Relaxed surfaces of Al2Rh2Ga2Mn (P4mm)

Miller indices refer to the conventional cell with roughly a = 4.2 Å, c = 11.6 Å. A slab's termination, or an adsorbate's site, needn't be the most stable one. Unless it was free, the lattice is the bulk crystal's, which may come from another functional.

A (001) slab (16 Al, 16 Ga, 8 Mn and 16 Rh atoms, net moment 1.1 μB), relaxed in RPBE with the first 44 atoms held:
56
Lattice="5.9959 0 0 0 5.9959 0 0 0 38.5814" pbc="T T F"
Rh 0 0 10.193
Rh 2.998 2.998 10.193
Rh 2.998 0 10.3
Rh 0 2.998 10.3
Al 1.499 1.499 11.764
Al 4.497 1.499 11.764
Al 1.499 4.497 11.764
Al 4.497 4.497 11.764
Rh 0 0 13.268
Rh 2.998 2.998 13.268
Rh 2.998 0 13.364
Rh 0 2.998 13.364
Al 1.499 1.499 14.833
Al 4.497 1.499 14.833
Al 1.499 4.497 14.833
Al 4.497 4.497 14.833
Mn 2.998 0 16.362
Mn 0 2.998 16.362
Ga 1.499 1.499 17.775
Ga 4.497 1.499 17.775
Ga 1.499 4.497 17.775
Ga 4.497 4.497 17.775
Mn 0 0 19.291
Mn 2.998 2.998 19.291
Ga 1.499 1.499 20.76
Ga 4.497 1.499 20.76
Ga 1.499 4.497 20.76
Ga 4.497 4.497 20.76
Rh 0 0 22.313
Rh 2.998 2.998 22.313
Rh 2.998 0 22.42
Rh 0 2.998 22.42
Al 1.499 1.499 23.885
Al 4.497 1.499 23.885
Al 1.499 4.497 23.885
Al 4.497 4.497 23.885
Rh 0 0 25.389
Rh 2.998 2.998 25.389
Rh 2.998 0 25.484
Rh 0 2.998 25.484
Al 1.499 1.499 26.953
Al 4.497 1.499 26.953
Al 1.499 4.497 26.953
Al 4.497 4.497 26.953
Mn 0 0 7.204
Ga 1.528 1.528 8.566
Ga 4.468 1.528 8.566
Ga 1.528 4.468 8.566
Ga 4.468 4.468 8.566
Mn 2.998 0 28.544
Mn 0 2.998 28.544
Mn 2.998 2.998 28.602
Ga 1.317 1.317 29.826
Ga 4.679 1.317 29.826
Ga 1.317 4.679 29.826
Ga 4.679 4.679 29.826

A (001) slab (16 Al, 16 Ga, 8 Mn and 16 Rh atoms, net moment 1.3 μB), relaxed in RPBE with the first 47 atoms held:
56
Lattice="5.9959 0 0 0 5.9959 0 0 0 38.5814" pbc="T T F"
Ga 1.317 1.317 7.505
Ga 4.679 1.317 7.505
Ga 1.317 4.679 7.505
Ga 4.679 4.679 7.505
Mn 2.998 2.998 8.729
Mn 2.998 0 8.787
Mn 0 2.998 8.787
Al 1.499 1.499 10.378
Al 4.497 1.499 10.378
Al 1.499 4.497 10.378
Al 4.497 4.497 10.378
Rh 2.998 0 11.847
Rh 0 2.998 11.847
Rh 0 0 11.942
Rh 2.998 2.998 11.942
Al 1.499 1.499 13.447
Al 4.497 1.499 13.447
Al 1.499 4.497 13.447
Al 4.497 4.497 13.447
Rh 2.998 0 14.911
Rh 0 2.998 14.911
Rh 0 0 15.018
Rh 2.998 2.998 15.018
Ga 1.499 1.499 16.571
Ga 4.497 1.499 16.571
Ga 1.499 4.497 16.571
Ga 4.497 4.497 16.571
Mn 0 0 18.041
Mn 2.998 2.998 18.041
Ga 1.499 1.499 19.557
Ga 4.497 1.499 19.557
Ga 1.499 4.497 19.557
Ga 4.497 4.497 19.557
Mn 2.998 0 20.969
Mn 0 2.998 20.969
Al 1.499 1.499 22.499
Al 4.497 1.499 22.499
Al 1.499 4.497 22.499
Al 4.497 4.497 22.499
Rh 2.998 0 23.968
Rh 0 2.998 23.968
Rh 0 0 24.063
Rh 2.998 2.998 24.063
Al 1.499 1.499 25.567
Al 4.497 1.499 25.567
Al 1.499 4.497 25.567
Al 4.497 4.497 25.567
Rh 0 0 27.014
Rh 2.998 0 27.042
Rh 0 2.998 27.042
Rh 2.998 2.998 27.23
Ga 1.492 1.492 28.751
Ga 4.504 1.492 28.751
Ga 1.492 4.504 28.751
Ga 4.504 4.504 28.751
Mn 0 0 30.176

A (001) slab with H added as an adsorbate (16 Al, 16 Ga, 1 H, 8 Mn and 16 Rh atoms, net moment 1.4 μB), relaxed in RPBE with the first 47 atoms held:
57
Lattice="5.9959 0 0 0 5.9959 0 0 0 38.5814" pbc="T T F"
Ga 1.317 1.317 7.505
Ga 4.679 1.317 7.505
Ga 1.317 4.679 7.505
Ga 4.679 4.679 7.505
Mn 2.998 2.998 8.729
Mn 2.998 0 8.787
Mn 0 2.998 8.787
Al 1.499 1.499 10.378
Al 4.497 1.499 10.378
Al 1.499 4.497 10.378
Al 4.497 4.497 10.378
Rh 2.998 0 11.847
Rh 0 2.998 11.847
Rh 0 0 11.942
Rh 2.998 2.998 11.942
Al 1.499 1.499 13.447
Al 4.497 1.499 13.447
Al 1.499 4.497 13.447
Al 4.497 4.497 13.447
Rh 2.998 0 14.911
Rh 0 2.998 14.911
Rh 0 0 15.018
Rh 2.998 2.998 15.018
Ga 1.499 1.499 16.571
Ga 4.497 1.499 16.571
Ga 1.499 4.497 16.571
Ga 4.497 4.497 16.571
Mn 0 0 18.041
Mn 2.998 2.998 18.041
Ga 1.499 1.499 19.557
Ga 4.497 1.499 19.557
Ga 1.499 4.497 19.557
Ga 4.497 4.497 19.557
Mn 2.998 0 20.969
Mn 0 2.998 20.969
Al 1.499 1.499 22.499
Al 4.497 1.499 22.499
Al 1.499 4.497 22.499
Al 4.497 4.497 22.499
Rh 2.998 0 23.968
Rh 0 2.998 23.968
Rh 0 0 24.063
Rh 2.998 2.998 24.063
Al 1.499 1.499 25.567
Al 4.497 1.499 25.567
Al 1.499 4.497 25.567
Al 4.497 4.497 25.567
Rh 5.991 3.004 27.045
Rh 3.004 5.991 27.045
Rh 5.987 5.987 27.039
Rh 2.985 2.985 27.239
Ga 4.508 4.509 28.62
Ga 4.521 1.518 28.749
Ga 1.517 4.522 28.749
Ga 1.498 1.498 28.773
Mn 0.037 0.038 30.2
H 4.75 4.749 30.313
